Relaxed structures from a DFT study of As on Ga's site next to O on As's site in GaAs (F-43m)

They can include metastable forms and reference structures, such as a clean host or a free molecule. Learned potentials proposed many of the starting structures, and made any amorphous part.

A periodic cell (As128Ga127O, charge +1), relaxed in DD-r2SCAN (8.6% exact exchange):
256
Lattice="-11.3152 11.3152 11.3152 11.3152 -11.3152 11.3152 11.3152 11.3152 -11.3152" pbc="T T T"
As 12.63 9.862 -9.862
As 9.861 12.631 -9.862
Ga 11.241 8.431 -8.431
Ga 8.43 11.241 -8.431
As 7.07 7.07 -7.07
As 12.731 7.062 -7.062
As 7.061 12.731 -7.062
As 9.881 9.882 -7.025
Ga 5.66 5.661 -5.661
Ga 11.313 5.647 -5.647
Ga 8.467 8.468 -5.623
Ga 5.646 11.314 -5.647
As 7.104 4.262 -4.262
As 4.261 7.105 -4.262
As 12.734 4.238 -4.238
As 9.909 7.069 -4.231
As 7.068 9.909 -4.231
As 4.237 12.734 -4.238
Ga 5.7 2.859 -2.859
Ga 2.858 5.7 -2.859
Ga 11.315 2.825 -2.825
Ga 16.969 2.828 -2.828
Ga 8.498 5.661 -2.818
Ga 14.146 5.66 -2.83
Ga 5.66 8.499 -2.818
Ga 11.32 8.488 -2.821
Ga 2.825 11.316 -2.825
Ga 8.488 11.321 -2.821
Ga 5.66 14.147 -2.83
Ga 2.828 16.97 -2.828
O 1.844 1.844 -1.844
As 4.268 4.268 -1.472
As 7.068 1.419 -1.419
As 12.731 1.412 -1.412
As 18.383 1.41 -1.41
As 9.905 4.241 -1.407
As 15.561 4.244 -1.413
As 1.419 7.069 -1.419
As 7.071 7.072 -1.413
As 12.733 7.071 -1.411
As 4.24 9.906 -1.407
As 9.9 9.901 -1.412
As 1.412 12.732 -1.412
As 7.071 12.734 -1.411
As 4.244 15.561 -1.413
As 1.409 18.383 -1.41
Ga 2.747 2.748 -0.329
As 0.041 0.042 -0.041
Ga 5.652 0.002 -0.002
Ga 11.313 0 0
Ga 16.957 -0.001 0.001
Ga 8.486 2.825 -0.001
Ga 14.139 2.839 0.004
Ga 0.001 5.653 -0.002
Ga 5.657 5.658 0.001
Ga 11.317 5.66 0.006
Ga 2.824 8.487 -0.001
Ga 8.486 8.487 0.006
Ga -0.001 11.313 0
Ga 5.659 11.318 0.006
Ga 2.839 14.14 0.004
Ga -0.001 16.957 0.001
As 4.136 1.42 1.285
As 1.419 4.137 1.285
As 7.068 -1.408 1.409
As 12.726 -1.415 1.415
As 18.34 -1.433 1.434
As 9.902 1.418 1.418
As 15.553 1.42 1.415
As 7.062 4.237 1.407
As 12.733 4.26 1.431
As -1.409 7.069 1.409
As 4.236 7.063 1.407
As 9.9 7.071 1.42
As 1.417 9.902 1.418
As 7.071 9.9 1.42
As -1.415 12.727 1.415
As 4.259 12.733 1.431
As 1.42 15.554 1.415
As -1.434 18.341 1.434
Ga 5.655 -2.822 2.822
Ga 11.309 -2.828 2.829
Ga 16.938 -2.848 2.848
Ga 2.797 0.024 2.794
Ga 8.481 0.003 2.826
Ga 14.136 0.005 2.827
Ga 0.024 2.798 2.794
Ga 5.589 2.824 2.761
Ga 11.314 2.839 2.834
Ga 16.976 2.83 2.823
Ga 2.823 5.59 2.761
Ga -2.822 5.656 2.822
Ga 8.48 5.655 2.83
Ga 0.003 8.481 2.826
Ga 5.654 8.481 2.83
Ga 11.318 8.489 2.834
Ga -2.829 11.31 2.829
Ga 2.838 11.314 2.834
Ga 8.488 11.319 2.834
Ga 0.005 14.137 2.827
Ga -2.848 16.939 2.848
Ga 2.829 16.976 2.823
Ga 14.146 5.683 2.853
Ga 5.682 14.146 2.853
As 7.068 -4.24 4.241
As 12.728 -4.243 4.243
As 4.217 -1.405 4.209
As 9.894 -1.415 4.244
As 15.546 -1.406 4.247
As 1.409 1.41 4.247
As 7.03 1.421 4.199
As 12.725 1.419 4.244
As -1.405 4.218 4.209
As 4.231 4.232 4.227
As 15.563 4.25 4.245
As 1.421 7.03 4.199
As -4.241 7.069 4.24
As 7.074 7.075 4.246
As -1.416 9.895 4.244
As 9.906 9.907 4.247
As -4.244 12.729 4.243
As 1.418 12.726 4.244
As -1.406 15.546 4.246
As 4.249 15.563 4.245
As 9.9 4.257 4.251
As 12.736 7.116 4.285
As 4.256 9.9 4.251
As 7.116 12.736 4.285
Ga 5.643 0.003 5.637
Ga 8.462 2.831 5.632
Ga 0.002 5.644 5.637
Ga 5.654 5.655 5.645
Ga 2.831 8.463 5.632
Ga 5.669 -5.66 5.661
Ga 11.313 -5.657 5.657
Ga 2.83 -2.823 5.654
Ga 8.485 -2.834 5.66
Ga 14.133 -2.817 5.655
Ga -0.001 -0.001 5.673
Ga 11.309 0.002 5.656
Ga -2.824 2.83 5.654
Ga 2.828 2.828 5.661
Ga 14.144 2.831 5.655
Ga -5.661 5.67 5.66
Ga 11.317 5.678 5.672
Ga -2.835 8.485 5.66
Ga 8.493 8.493 5.66
Ga -5.658 11.314 5.657
Ga 0.002 11.309 5.656
Ga 5.678 11.318 5.672
Ga -2.817 14.133 5.655
Ga 2.831 14.145 5.655
As 12.787 -7.047 7.047
As -7.047 12.788 7.047
As 7.088 -7.084 7.084
As 9.907 -4.252 7.078
As 4.249 -4.244 7.067
As 1.42 -1.415 7.077
As 7.064 -1.415 7.059
As 12.722 -1.409 7.075
As -1.415 1.42 7.077
As 4.244 1.413 7.069
As 9.883 1.418 7.056
As -4.245 4.25 7.067
As 1.413 4.245 7.069
As 7.07 4.248 7.065
As 12.728 4.246 7.071
As -7.084 7.089 7.084
As -1.416 7.064 7.059
As 4.248 7.071 7.065
As 9.91 7.107 7.097
As -4.253 9.908 7.078
As 1.418 9.884 7.055
As 7.106 9.91 7.097
As -1.41 12.722 7.075
As 4.245 12.728 7.071
Ga 8.554 -5.725 8.492
Ga 5.682 -2.853 8.484
Ga 11.316 -2.828 8.491
Ga 2.839 -0.004 8.491
Ga 8.481 -0.001 8.476
Ga -0.005 2.839 8.491
Ga 5.66 2.83 8.484
Ga 11.31 2.824 8.476
Ga -2.853 5.683 8.484
Ga 2.829 5.66 8.484
Ga 8.491 5.661 8.485
Ga -0.002 8.481 8.476
Ga 5.661 8.492 8.485
Ga 11.339 8.521 8.518
Ga -5.726 8.555 8.492
Ga -2.829 11.316 8.491
Ga 2.824 11.311 8.476
Ga 8.521 11.34 8.518
Ga 11.644 -8.567 8.567
Ga -8.568 11.644 8.567
As 10.029 -7.178 9.895
As 7.116 -4.285 9.894
As 4.259 -1.431 9.897
As 9.897 -1.413 9.898
As 1.412 1.413 9.899
As 7.071 1.411 9.897
As 4.237 4.238 9.896
As 9.9 4.239 9.895
As -1.432 4.26 9.897
As -4.285 7.116 9.894
As 1.41 7.071 9.897
As 7.062 7.062 9.899
As -1.414 9.897 9.898
As 4.238 9.9 9.895
As -7.179 10.03 9.895
As 9.861 9.862 10
Ga 8.521 -8.518 11.291
Ga 5.678 -5.672 11.313
Ga 2.838 -2.834 11.316
Ga 8.488 -2.834 11.312
Ga -0.001 0 11.317
Ga 5.659 -0.006 11.313
Ga -2.834 2.839 11.316
Ga 2.825 2.825 11.314
Ga 8.488 2.821 11.31
Ga 5.646 5.647 11.317
Ga -5.672 5.678 11.313
Ga -0.007 5.66 11.313
Ga -8.518 8.521 11.291
Ga -2.834 8.489 11.312
Ga 2.821 8.488 11.31
Ga 8.43 8.431 11.389
As 7.106 -7.097 12.72
As 4.256 -4.251 12.73
As 1.417 -1.418 12.728
As 7.071 -1.42 12.73
As -1.419 1.418 12.728
As 4.24 1.407 12.725
As 1.407 4.241 12.725
As 7.068 4.231 12.721
As -4.252 4.257 12.73
As -7.098 7.107 12.72
As -1.421 7.072 12.73
As 4.231 7.069 12.721
Ga 5.654 -2.83 14.15
Ga 2.824 0.001 14.143
Ga 0.001 2.825 14.143
Ga 5.66 2.818 14.132
Ga -2.831 5.655 14.15
Ga 2.818 5.661 14.132
As 4.261 4.262 15.526
As 4.236 -1.407 15.567
As 1.419 1.419 15.561
As -1.408 4.237 15.567
Ga 2.858 2.859 16.93
Ga 2.823 -2.761 17.04
Ga 0.001 0.002 16.978
Ga -2.761 2.824 17.04
As 1.419 -1.285 18.493
As -1.286 1.42 18.493

A periodic cell (As128Ga127O, charge -1), relaxed in DD-r2SCAN (8.6% exact exchange):
256
Lattice="-11.3152 11.3152 11.3152 11.3152 -11.3152 11.3152 11.3152 11.3152 -11.3152" pbc="T T T"
As 9.895 9.927 -7.122
Ga 8.499 8.508 -5.693
Ga 14.133 8.488 -5.685
Ga 11.317 11.307 -5.685
Ga 8.474 14.144 -5.66
As 7.083 4.263 -4.254
As 12.717 4.265 -4.267
As 9.903 7.09 -4.263
As 15.552 7.069 -4.26
As 7.067 9.894 -4.257
As 9.896 12.715 -4.259
Ga 5.679 2.845 -2.829
Ga 11.312 2.846 -2.841
Ga 8.495 5.675 -2.84
Ga 14.144 5.655 -2.836
Ga 5.655 8.478 -2.837
Ga 11.322 8.488 -2.837
Ga 2.826 11.317 -2.825
Ga 8.487 11.301 -2.839
Ga 5.667 14.132 -2.824
Ga 2.86 16.955 -2.837
As 7.087 1.424 -1.413
As 12.716 1.426 -1.417
As 18.393 1.403 -1.357
As 4.214 4.205 -1.404
As 15.555 4.236 -1.416
As 9.901 4.256 -1.417
As 1.418 7.06 -1.411
As 7.061 7.061 -1.415
As 12.732 7.073 -1.417
As 4.244 9.897 -1.417
As 9.897 9.888 -1.416
As 1.413 12.736 -1.414
As 7.081 12.714 -1.414
As 4.266 15.546 -1.408
As 1.482 18.358 -1.411
Ga 11.311 0.021 0.022
Ga 16.934 0.024 0.024
Ga 2.797 2.775 0.037
Ga 8.494 2.84 0.008
Ga 14.126 2.841 0.005
Ga 5.641 5.639 0.002
Ga 11.31 5.671 0.005
Ga 16.961 5.656 0.006
Ga 2.834 8.479 0
Ga 8.477 8.479 0.003
Ga 5.657 11.31 0.003
Ga 11.311 11.302 0.003
Ga 8.499 14.122 0.004
Ga 2.828 14.153 0.002
Ga 19.836 2.784 0.104
As 7.087 -1.413 1.425
As 12.716 -1.417 1.426
As 18.393 -1.357 1.404
As -1.315 1.372 1.372
As 4.276 1.41 1.41
As 9.907 1.445 1.446
As 15.523 1.432 1.432
As 1.392 4.218 1.431
As 18.369 4.247 1.418
As 7.08 4.253 1.424
As 12.718 4.258 1.423
As 4.247 7.068 1.424
As 9.898 7.079 1.425
As 15.55 7.077 1.419
As 1.406 9.897 1.401
As 7.07 9.897 1.422
As 4.241 12.73 1.416
As 9.906 12.714 1.427
As 7.094 15.532 1.427
As 1.409 15.576 1.407
Ga -0.03 19.848 2.721
Ga 5.679 -2.83 2.846
Ga 11.312 -2.842 2.847
Ga 2.797 0.036 2.776
Ga 8.494 0.008 2.841
Ga 14.126 0.005 2.841
Ga 19.836 0.103 2.785
Ga -0.097 2.83 2.83
Ga 5.669 2.835 2.835
Ga 16.962 2.838 2.838
Ga 2.821 5.641 2.817
Ga 14.133 5.666 2.842
Ga -0.009 8.476 2.81
Ga 5.666 8.482 2.848
Ga 11.312 8.495 2.847
Ga 2.814 11.315 2.817
Ga 8.489 11.3 2.847
Ga 5.662 14.135 2.841
Ga 0 14.161 2.819
Ga 2.832 16.974 2.827
Ga 11.309 2.875 2.876
Ga 8.488 5.669 2.854
As 4.214 -1.405 4.205
As 15.555 -1.416 4.236
As 1.392 1.431 4.218
As 18.369 1.417 4.248
As 4.243 4.241 4.242
As -4.241 7.08 4.241
As 1.398 7.061 4.227
As -1.41 9.902 4.229
As 4.218 9.896 4.233
As 1.41 12.738 4.237
As -1.426 15.618 4.18
As 4.242 15.555 4.247
As 1.393 18.429 4.178
As 7.083 -4.255 4.263
As 12.717 -4.268 4.266
As 9.901 -1.418 4.257
As 7.08 1.424 4.253
As 12.718 1.423 4.258
As -1.432 4.273 4.274
As 9.914 4.311 4.312
As 15.55 4.251 4.252
As 7.09 7.084 4.278
As 12.724 7.079 4.261
As 9.898 9.895 4.271
As 7.068 12.711 4.261
Ga 5.641 0.002 5.64
Ga 2.821 2.817 5.642
Ga 2.799 8.481 5.641
Ga -5.619 11.319 5.63
Ga -0.004 11.321 5.648
Ga -2.821 14.183 5.62
Ga -0.003 17.005 5.615
Ga 8.495 -2.841 5.675
Ga 14.144 -2.837 5.655
Ga 11.31 0.004 5.671
Ga 16.961 0.006 5.656
Ga 14.133 2.842 5.666
Ga 8.488 2.853 5.669
Ga -5.647 5.656 5.657
Ga -0.012 5.67 5.67
Ga 5.654 5.658 5.659
Ga -2.818 8.488 5.65
Ga 8.515 8.478 5.734
Ga 5.621 11.31 5.65
Ga 11.321 11.301 5.694
Ga 2.825 14.146 5.662
Ga 5.667 16.953 5.669
Ga 11.29 5.78 5.781
Ga 8.495 14.041 5.751
As 4.19 7.049 7.05
As 6.992 9.871 7.049
As -7.006 12.754 7.035
As -1.416 12.754 7.048
As 9.903 -4.264 7.091
As 15.552 -4.26 7.07
As 1.418 -1.412 7.061
As 7.061 -1.416 7.061
As 12.732 -1.418 7.073
As 4.248 1.423 7.068
As 9.898 1.425 7.08
As 15.55 1.419 7.077
As -4.241 4.24 7.08
As 1.398 4.227 7.062
As 7.09 4.277 7.084
As 12.724 4.26 7.079
As -7.049 7.069 7.069
As -1.413 7.086 7.087
As -4.221 9.906 7.063
As 1.402 9.905 7.069
As 4.233 12.732 7.082
As 7.077 15.53 7.091
As 9.851 12.55 7.215
As 9.996 7.28 7.281
Ga -8.389 11.307 8.405
Ga 8.499 -5.694 8.509
Ga 14.133 -5.685 8.489
Ga 5.655 -2.837 8.479
Ga 11.322 -2.838 8.489
Ga 2.834 -0.001 8.479
Ga 8.477 0.003 8.479
Ga -0.009 2.81 8.476
Ga 5.666 2.848 8.482
Ga 11.312 2.847 8.496
Ga -2.818 5.65 8.489
Ga 2.799 5.64 8.481
Ga 8.515 5.734 8.479
Ga -5.623 8.478 8.479
Ga -0.006 8.5 8.501
Ga 5.591 8.458 8.458
Ga -2.818 11.331 8.478
Ga 2.816 11.315 8.491
Ga 5.673 14.114 8.513
Ga 8.358 11.066 8.671
Ga 11.489 8.859 8.859
O 9.045 9.689 9.689
As 9.895 -7.122 9.927
As 7.067 -4.258 9.895
As 4.244 -1.418 9.897
As 9.897 -1.417 9.889
As 1.406 1.4 9.897
As 7.07 1.422 9.898
As -1.41 4.228 9.902
As 4.218 4.232 9.897
As 9.898 4.271 9.895
As 6.992 7.049 9.871
As -4.221 7.063 9.907
As 1.402 7.069 9.906
As -7.034 9.882 9.883
As -1.415 9.918 9.918
As 4.226 9.904 9.904
As -9.845 12.592 9.877
As 11.355 10.735 10.736
Ga 8.358 8.67 11.067
Ga 11.317 -5.686 11.307
Ga 2.826 -2.826 11.318
Ga 8.487 -2.84 11.302
Ga 5.657 0.002 11.311
Ga 11.311 0.002 11.303
Ga 2.814 2.817 11.315
Ga 8.489 2.847 11.301
Ga -5.619 5.63 11.32
Ga -0.004 5.648 11.322
Ga 5.621 5.65 11.311
Ga 11.321 5.693 11.301
Ga -8.389 8.404 11.307
Ga -2.818 8.478 11.331
Ga 2.816 8.49 11.316
Ga -5.638 11.301 11.302
As 9.851 7.214 12.551
As -9.845 9.876 12.593
As 9.896 -4.26 12.715
As 1.413 -1.415 12.737
As 7.081 -1.414 12.714
As 4.242 1.416 12.731
As 9.906 1.427 12.714
As 1.41 4.236 12.739
As 7.068 4.26 12.712
As 4.233 7.081 12.733
As -7.006 7.034 12.755
As -1.416 7.048 12.755
Ga 8.495 5.751 14.041
Ga 8.474 -5.661 14.145
Ga 5.667 -2.824 14.133
Ga 8.499 0.004 14.122
Ga 5.662 2.841 14.135
Ga 2.825 5.662 14.147
Ga 5.673 8.512 14.115
Ga 2.828 0.002 14.153
Ga 0 2.818 14.161
Ga -2.821 5.619 14.184
As 4.266 -1.409 15.547
As 7.093 1.427 15.532
As 7.077 7.091 15.53
As 1.409 1.407 15.577
As -1.426 4.179 15.618
As 4.242 4.247 15.555
Ga 2.86 -2.838 16.955
Ga 2.832 2.827 16.974
Ga -0.003 5.614 17.005
Ga 5.667 5.668 16.953
As 1.482 -1.411 18.358
As 1.393 4.177 18.43
Ga -0.03 2.721 19.848

A periodic cell (As128Ga127O, charge +1), relaxed in r2SCAN:
256
Lattice="-11.3358 11.3358 11.3358 11.3358 -11.3358 11.3358 11.3358 11.3358 -11.3358" pbc="T T T"
As 12.656 9.879 -9.879
As 9.879 12.657 -9.879
Ga 11.262 8.447 -8.447
Ga 8.446 11.262 -8.447
As 7.083 7.083 -7.083
As 12.754 7.075 -7.075
As 7.075 12.755 -7.075
As 9.899 9.9 -7.038
Ga 5.671 5.671 -5.671
Ga 11.334 5.657 -5.657
Ga 5.657 11.335 -5.657
Ga 8.483 8.483 -5.634
As 7.117 4.269 -4.269
As 4.269 7.117 -4.269
As 12.757 4.246 -4.246
As 9.927 7.082 -4.239
As 7.081 9.927 -4.239
As 4.245 12.757 -4.246
Ga 5.71 2.864 -2.864
Ga 2.863 5.711 -2.864
Ga 11.336 2.83 -2.83
Ga 17 2.834 -2.833
Ga 8.514 5.671 -2.823
Ga 14.172 5.671 -2.835
Ga 5.67 8.514 -2.823
Ga 11.341 8.504 -2.827
Ga 2.83 11.337 -2.83
Ga 8.503 11.341 -2.827
Ga 5.67 14.172 -2.835
Ga 2.833 17.001 -2.834
O 1.846 1.846 -1.846
As 4.276 4.277 -1.475
As 7.081 1.422 -1.422
As 12.754 1.415 -1.415
As 18.416 1.413 -1.413
As 9.923 4.248 -1.41
As 15.589 4.252 -1.416
As 1.421 7.082 -1.422
As 7.084 7.085 -1.416
As 12.756 7.084 -1.413
As 4.248 9.924 -1.41
As 9.918 9.919 -1.414
As 1.414 12.755 -1.415
As 7.083 12.757 -1.413
As 4.252 15.589 -1.416
As 1.412 18.417 -1.413
Ga 2.753 2.754 -0.327
As 0.045 0.045 -0.045
Ga 5.662 0.002 -0.002
Ga 11.333 0 0
Ga 16.988 -0.001 0.001
Ga 8.502 2.83 -0.001
Ga 14.165 2.844 0.004
Ga 0.001 5.663 -0.002
Ga 5.668 5.668 0.002
Ga 11.338 5.67 0.006
Ga 2.829 8.503 -0.001
Ga 8.502 8.502 0.006
Ga -0.001 11.334 0
Ga 5.669 11.338 0.006
Ga 2.844 14.165 0.004
Ga -0.001 16.988 0.001
As 4.145 1.423 1.289
As 1.422 4.146 1.289
As 7.081 -1.411 1.411
As 12.75 -1.417 1.417
As 18.374 -1.436 1.436
As 9.92 1.42 1.421
As 15.582 1.423 1.418
As 7.076 4.245 1.41
As 12.756 4.268 1.434
As -1.412 7.082 1.411
As 4.244 7.076 1.41
As 9.918 7.084 1.423
As 1.42 9.92 1.421
As 7.084 9.918 1.423
As -1.418 12.75 1.417
As 4.267 12.757 1.434
As 1.422 15.582 1.418
As -1.436 18.374 1.436
Ga 5.666 -2.827 2.827
Ga 11.33 -2.834 2.834
Ga 2.803 0.024 2.8
Ga 8.496 0.003 2.832
Ga 14.162 0.005 2.832
Ga 0.024 2.803 2.8
Ga 5.6 2.829 2.766
Ga 11.334 2.844 2.839
Ga 17.007 2.835 2.828
Ga 2.828 5.6 2.766
Ga -2.827 5.666 2.827
Ga 8.496 5.665 2.835
Ga 0.003 8.497 2.832
Ga 5.665 8.496 2.835
Ga 11.338 8.504 2.839
Ga -2.834 11.33 2.834
Ga 2.843 11.335 2.839
Ga 8.504 11.339 2.839
Ga 0.005 14.162 2.832
Ga 2.835 17.007 2.828
Ga 16.969 -2.853 2.853
Ga 14.172 5.693 2.858
Ga 5.693 14.172 2.858
Ga -2.853 16.97 2.853
As 7.081 -4.248 4.248
As 4.226 -1.408 4.217
As 7.043 1.424 4.207
As -1.408 4.226 4.217
As 4.239 4.24 4.235
As 1.423 7.044 4.207
As -4.249 7.082 4.248
As 12.751 -4.251 4.251
As 9.913 -1.418 4.252
As 15.574 -1.409 4.254
As 1.412 1.413 4.255
As 12.749 1.421 4.252
As 9.918 4.264 4.259
As 15.591 4.257 4.252
As 7.087 7.088 4.254
As 12.759 7.129 4.292
As -1.418 9.913 4.252
As 4.264 9.918 4.259
As 9.924 9.925 4.254
As 1.421 12.749 4.252
As -4.252 12.752 4.251
As 7.129 12.759 4.292
As -1.409 15.575 4.254
As 4.257 15.592 4.252
Ga 5.653 0.003 5.648
Ga 8.477 2.836 5.643
Ga 0.002 5.654 5.648
Ga 2.836 8.478 5.643
Ga 5.679 -5.67 5.671
Ga 11.334 -5.668 5.668
Ga 2.835 -2.828 5.665
Ga 8.5 -2.839 5.671
Ga 14.159 -2.822 5.665
Ga -0.001 0 5.684
Ga 11.329 0.002 5.666
Ga -2.829 2.835 5.665
Ga 2.833 2.834 5.671
Ga 14.17 2.836 5.665
Ga -5.671 5.68 5.671
Ga 5.665 5.665 5.656
Ga 11.338 5.688 5.682
Ga -2.84 8.501 5.671
Ga 8.508 8.509 5.67
Ga -5.668 11.334 5.668
Ga 0.002 11.33 5.666
Ga 5.688 11.339 5.682
Ga -2.822 14.159 5.665
Ga 2.836 14.171 5.665
As 7.1 -7.096 7.096
As 12.81 -7.059 7.059
As 4.257 -4.252 7.08
As 9.925 -4.26 7.091
As 1.422 -1.417 7.09
As 7.077 -1.418 7.072
As 12.745 -1.412 7.088
As -1.418 1.423 7.09
As 4.252 1.416 7.083
As 9.902 1.421 7.068
As -4.253 4.257 7.08
As 1.415 4.252 7.083
As 7.083 4.256 7.079
As 12.751 4.253 7.084
As -7.097 7.101 7.096
As -1.418 7.077 7.072
As 4.255 7.084 7.079
As 9.928 7.119 7.11
As -4.26 9.926 7.091
As 1.42 9.902 7.068
As 7.119 9.928 7.11
As -1.413 12.746 7.088
As -7.06 12.811 7.059
As 4.253 12.752 7.084
Ga 8.569 -5.735 8.507
Ga 5.693 -2.858 8.5
Ga 11.337 -2.833 8.506
Ga 2.844 -0.004 8.506
Ga 8.496 -0.001 8.492
Ga -0.005 2.844 8.506
Ga 5.67 2.835 8.5
Ga 11.331 2.83 8.492
Ga -2.858 5.693 8.5
Ga 2.834 5.671 8.5
Ga 8.507 5.671 8.501
Ga -0.001 8.497 8.492
Ga 5.671 8.508 8.501
Ga 11.36 8.536 8.533
Ga -5.736 8.57 8.507
Ga -2.834 11.337 8.506
Ga 2.829 11.332 8.492
Ga 8.536 11.36 8.533
Ga 11.663 -8.582 8.582
Ga -8.583 11.664 8.582
As 10.047 -7.19 9.914
As 7.129 -4.292 9.912
As 4.267 -1.434 9.915
As 9.915 -1.416 9.916
As 1.414 1.415 9.917
As 7.083 1.413 9.915
As 4.245 4.246 9.915
As 9.918 4.246 9.913
As -1.434 4.268 9.915
As -4.293 7.129 9.912
As 1.413 7.084 9.915
As 7.075 7.075 9.917
As -1.416 9.915 9.916
As 4.246 9.918 9.913
As -7.191 10.047 9.914
As 9.879 9.879 10.015
Ga 8.536 -8.532 11.312
Ga 5.688 -5.682 11.333
Ga 2.843 -2.839 11.337
Ga 8.504 -2.839 11.333
Ga -0.001 0 11.338
Ga 5.669 -0.006 11.334
Ga -2.84 2.844 11.337
Ga 2.83 2.83 11.335
Ga 8.503 2.827 11.331
Ga -5.682 5.688 11.333
Ga -0.006 5.67 11.334
Ga 5.657 5.657 11.337
Ga -8.533 8.536 11.312
Ga -2.84 8.504 11.333
Ga 2.826 8.504 11.331
Ga 8.446 8.447 11.41
As 7.119 -7.11 12.744
As 4.248 1.41 12.748
As 1.409 4.248 12.748
As 7.081 4.239 12.745
As -7.11 7.119 12.744
As 4.238 7.082 12.745
As 4.264 -4.259 12.754
As 1.42 -1.421 12.752
As 7.084 -1.423 12.754
As -1.421 1.42 12.752
As -4.259 4.264 12.754
As -1.423 7.084 12.754
Ga 5.665 -2.835 14.175
Ga 2.829 0.001 14.169
Ga 0.001 2.83 14.169
Ga 5.67 2.823 14.158
Ga -2.836 5.665 14.175
Ga 2.823 5.671 14.158
As 4.244 -1.41 15.596
As 1.421 1.422 15.59
As -1.41 4.245 15.596
As 4.269 4.269 15.554
Ga 0.001 0.002 17.009
Ga 2.863 2.864 16.961
Ga 2.828 -2.766 17.071
Ga -2.767 2.829 17.071
As 1.422 -1.288 18.526
As -1.289 1.423 18.526
